Relaxed surfaces of Zr4Pd2N (Fd-3m)

Miller indices refer to the conventional cell with roughly a = 12.6 Å. A slab's termination, or an adsorbate's site, needn't be the most stable one. Unless it was free, the lattice is the bulk crystal's, which may come from another functional.

A (110) slab (8 N, 16 Pd and 32 Zr atoms), relaxed in r2SCAN with the first 22 atoms held:
56
Lattice="8.8295 0 0 0 12.4868 0 0 0 22.2362" pbc="T T F"
Zr 2.207 3.122 9.707
N 6.622 3.122 9.707
N 2.207 9.365 9.707
Zr 6.622 9.365 9.707
Pd 2.207 0.434 10.321
Zr 5.025 4.683 10.318
Zr 8.219 4.683 10.318
Zr 0.61 7.804 10.318
Zr 3.805 7.804 10.318
Pd 6.622 12.053 10.321
Zr 0 0 11.915
Zr 4.415 0 11.915
Zr 6.622 2.424 11.915
Pd 0.614 2.687 11.915
Pd 3.801 2.687 11.915
Zr 2.207 5.545 11.915
N 0 6.243 11.915
N 4.415 6.243 11.915
Zr 6.622 6.941 11.915
Pd 5.029 9.799 11.915
Pd 8.215 9.799 11.915
Zr 2.207 10.063 11.915
Zr 2.207 0.669 7.544
Zr 6.622 11.818 7.544
Pd 0.592 3.567 7.601
Pd 3.823 3.567 7.601
Zr 0 6.243 7.595
Zr 4.415 6.243 7.595
Pd 5.007 8.92 7.601
Pd 8.238 8.92 7.601
N 0 0 7.727
N 4.415 0 7.727
Zr 6.622 3.723 7.66
Zr 2.207 8.764 7.66
Pd 2.207 5.858 9.031
Pd 6.622 6.629 9.031
Zr 4.992 1.549 9.078
Zr 8.252 1.549 9.078
Zr 0.577 10.938 9.078
Zr 3.837 10.938 9.078
Zr 5.037 4.714 13.552
Zr 8.207 4.714 13.552
Zr 0.623 7.773 13.552
Zr 3.792 7.773 13.552
Pd 2.207 0.4 13.739
Pd 6.622 12.087 13.739
Zr 2.207 3.068 14.15
N 6.622 3.17 14.111
N 2.207 9.317 14.111
Zr 6.622 9.419 14.15
Zr 5.048 1.703 14.535
Zr 8.196 1.703 14.535
Zr 0.633 10.784 14.535
Zr 3.781 10.784 14.535
Pd 2.207 5.647 14.661
Pd 6.622 6.84 14.661

A (110) slab (8 N, 16 Pd and 32 Zr atoms), relaxed in r2SCAN with the first 28 atoms held:
56
Lattice="8.8295 0 0 0 12.4868 0 0 0 22.2362" pbc="T T F"
Pd 2.207 5.647 6.325
Pd 6.622 6.84 6.325
Zr 5.048 1.703 6.452
Zr 8.196 1.703 6.452
Zr 0.633 10.784 6.452
Zr 3.781 10.784 6.452
Zr 2.207 3.068 6.836
Zr 6.622 9.419 6.836
N 6.622 3.17 6.875
N 2.207 9.317 6.875
Pd 2.207 0.4 7.247
Pd 6.622 12.087 7.247
Zr 5.037 4.714 7.434
Zr 8.207 4.714 7.434
Zr 0.623 7.773 7.434
Zr 3.792 7.773 7.434
Zr 0 0 9.071
Zr 4.415 0 9.071
Zr 6.622 2.424 9.071
Pd 0.614 2.687 9.071
Pd 3.801 2.687 9.071
Zr 2.207 5.545 9.071
N 0 6.243 9.071
N 4.415 6.243 9.071
Zr 6.622 6.941 9.071
Pd 5.029 9.799 9.071
Pd 8.215 9.799 9.071
Zr 2.207 10.063 9.071
Pd 2.207 0.495 10.578
Pd 6.622 11.992 10.578
Zr 5.008 4.698 10.66
Zr 8.237 4.698 10.66
Zr 0.593 7.789 10.66
Zr 3.822 7.789 10.66
Zr 2.207 3.159 11.297
N 6.622 3.162 11.28
N 2.207 9.325 11.28
Zr 6.622 9.328 11.297
Zr 4.999 1.555 11.886
Zr 8.245 1.555 11.886
Zr 0.584 10.932 11.886
Zr 3.831 10.932 11.886
Pd 2.207 5.876 11.958
Pd 6.622 6.611 11.958
N 0 0 13.216
N 4.415 0 13.216
Zr 6.622 3.73 13.322
Zr 2.207 8.757 13.322
Zr 2.207 0.668 13.397
Pd 0.572 3.562 13.395
Pd 3.842 3.562 13.395
Zr 0 6.243 13.4
Zr 4.415 6.243 13.4
Pd 4.987 8.925 13.395
Pd 8.257 8.925 13.395
Zr 6.622 11.819 13.397

A (110) slab with CO added as an adsorbate (1 C, 8 N, 1 O, 16 Pd and 32 Zr atoms), relaxed in r2SCAN with the first 28 atoms held:
58
Lattice="8.8295 0 0 0 12.4868 0 0 0 22.2362" pbc="T T F"
Zr 2.207 0.669 6.294
Zr 0 6.243 6.345
Zr 4.415 6.243 6.345
Zr 6.622 11.818 6.294
Pd 0.592 3.567 6.351
Pd 3.823 3.567 6.351
Zr 6.622 3.723 6.41
Zr 2.207 8.764 6.41
Pd 5.007 8.92 6.351
Pd 8.238 8.92 6.351
N 0 0 6.477
N 4.415 0 6.477
Zr 4.992 1.549 7.828
Zr 8.252 1.549 7.828
Pd 2.207 5.858 7.781
Pd 6.622 6.629 7.781
Zr 0.577 10.938 7.828
Zr 3.837 10.938 7.828
Zr 2.207 3.122 8.457
N 6.622 3.122 8.457
N 2.207 9.365 8.457
Zr 6.622 9.365 8.457
Pd 2.207 0.434 9.071
Zr 5.025 4.683 9.068
Zr 8.219 4.683 9.068
Zr 0.61 7.804 9.068
Zr 3.805 7.804 9.068
Pd 6.622 12.053 9.071
Zr 6.589 2.466 10.627
Zr 2.23 10.106 10.598
Zr 4.52 12.469 10.615
Pd 0.703 2.686 10.717
Pd 3.694 2.718 10.717
Zr 2.219 5.559 10.698
N 0.011 6.257 10.69
N 4.412 6.256 10.704
Zr 6.618 6.931 10.678
Pd 5.141 9.793 10.705
Pd 8.163 9.789 10.673
Zr 8.713 12.471 10.713
Pd 2.22 0.514 11.913
Zr 5.017 4.716 12.318
Zr 8.247 4.743 12.283
Zr 0.628 7.86 12.3
Zr 3.811 7.865 12.304
Pd 6.618 12.106 12.601
N 6.599 3.197 12.841
N 2.239 9.41 12.833
Zr 6.697 9.43 12.972
Zr 2.181 2.956 13.11
Zr 4.846 1.628 13.329
Zr 8.075 1.774 13.29
Pd 2.208 5.663 13.385
Pd 6.64 6.85 13.406
Zr 0.81 10.92 13.378
Zr 3.825 10.981 13.357
C 3.017 0.562 13.962
O 2.265 12.016 14.534

A (110) slab with CO added as an adsorbate (1 C, 8 N, 1 O, 16 Pd and 32 Zr atoms), relaxed in r2SCAN with the first 28 atoms held:
58
Lattice="8.8295 0 0 0 12.4868 0 0 0 22.2362" pbc="T T F"
Zr 2.207 0.669 6.294
Zr 0 6.243 6.345
Zr 4.415 6.243 6.345
Zr 6.622 11.818 6.294
Pd 0.592 3.567 6.351
Pd 3.823 3.567 6.351
Zr 6.622 3.723 6.41
Zr 2.207 8.764 6.41
Pd 5.007 8.92 6.351
Pd 8.238 8.92 6.351
N 0 0 6.477
N 4.415 0 6.477
Zr 4.992 1.549 7.828
Zr 8.252 1.549 7.828
Pd 2.207 5.858 7.781
Pd 6.622 6.629 7.781
Zr 0.577 10.938 7.828
Zr 3.837 10.938 7.828
Zr 2.207 3.122 8.457
N 6.622 3.122 8.457
N 2.207 9.365 8.457
Zr 6.622 9.365 8.457
Pd 2.207 0.434 9.071
Zr 5.025 4.683 9.068
Zr 8.219 4.683 9.068
Zr 0.61 7.804 9.068
Zr 3.805 7.804 9.068
Pd 6.622 12.053 9.071
Zr 6.62 2.399 10.592
Zr 2.213 10.037 10.61
Zr 4.346 12.478 10.619
Zr 0.075 0.021 10.681
Pd 0.657 2.7 10.671
Pd 3.679 2.671 10.681
Zr 2.194 5.55 10.677
N 4.409 6.224 10.676
N 8.823 6.237 10.703
Zr 6.633 6.913 10.696
Pd 5.179 9.789 10.744
Pd 8.148 9.811 10.697
Pd 6.566 12.039 12.154
Zr 5.016 4.64 12.278
Zr 8.189 4.622 12.329
Zr 3.814 7.723 12.29
Zr 0.653 7.776 12.302
Pd 2.314 0.406 12.518
N 6.616 3.074 12.823
N 2.262 9.314 12.842
Zr 2.125 3.061 12.955
Zr 6.751 9.39 13.114
Zr 4.987 1.669 13.201
Zr 3.852 10.715 13.192
Zr 8.099 1.461 13.389
Pd 2.2 5.622 13.422
Pd 6.525 6.736 13.421
Zr 0.661 10.842 13.372
C 7.347 11.207 14.066
O 8.161 12.13 14.637

A (110) slab (8 N, 16 Pd and 32 Zr atoms), relaxed in r2SCAN with the first 28 atoms held:
56
Lattice="8.8295 0 0 0 12.4868 0 0 0 22.2362" pbc="T T F"
Zr 2.207 0.669 6.294
Zr 0 6.243 6.345
Zr 4.415 6.243 6.345
Zr 6.622 11.818 6.294
Pd 0.592 3.567 6.351
Pd 3.823 3.567 6.351
Zr 6.622 3.723 6.41
Zr 2.207 8.764 6.41
Pd 5.007 8.92 6.351
Pd 8.238 8.92 6.351
N 0 0 6.477
N 4.415 0 6.477
Zr 4.992 1.549 7.828
Zr 8.252 1.549 7.828
Pd 2.207 5.858 7.781
Pd 6.622 6.629 7.781
Zr 0.577 10.938 7.828
Zr 3.837 10.938 7.828
Zr 2.207 3.122 8.457
N 6.622 3.122 8.457
N 2.207 9.365 8.457
Zr 6.622 9.365 8.457
Pd 2.207 0.434 9.071
Zr 5.025 4.683 9.068
Zr 8.219 4.683 9.068
Zr 0.61 7.804 9.068
Zr 3.805 7.804 9.068
Pd 6.622 12.053 9.071
Zr 6.623 2.418 10.604
Zr 2.207 10.067 10.606
Pd 0.73 2.676 10.682
Pd 3.687 2.679 10.688
Zr 2.21 5.559 10.671
N 0.003 6.242 10.679
N 4.418 6.243 10.678
Zr 6.624 6.923 10.672
Pd 5.145 9.809 10.687
Pd 8.098 9.806 10.686
Zr 4.413 12.484 10.688
Zr 8.828 12.485 10.692
Zr 5.04 4.698 12.285
Zr 8.212 4.694 12.284
Zr 0.625 7.784 12.285
Zr 3.796 7.786 12.283
Pd 2.21 0.44 12.498
Pd 6.62 12.035 12.493
N 6.619 3.141 12.817
N 2.211 9.342 12.821
Zr 2.2 3.103 12.979
Zr 6.625 9.372 12.978
Zr 5.036 1.689 13.245
Zr 8.19 1.684 13.249
Zr 0.631 10.791 13.248
Zr 3.791 10.795 13.249
Pd 2.238 5.688 13.42
Pd 6.643 6.787 13.422
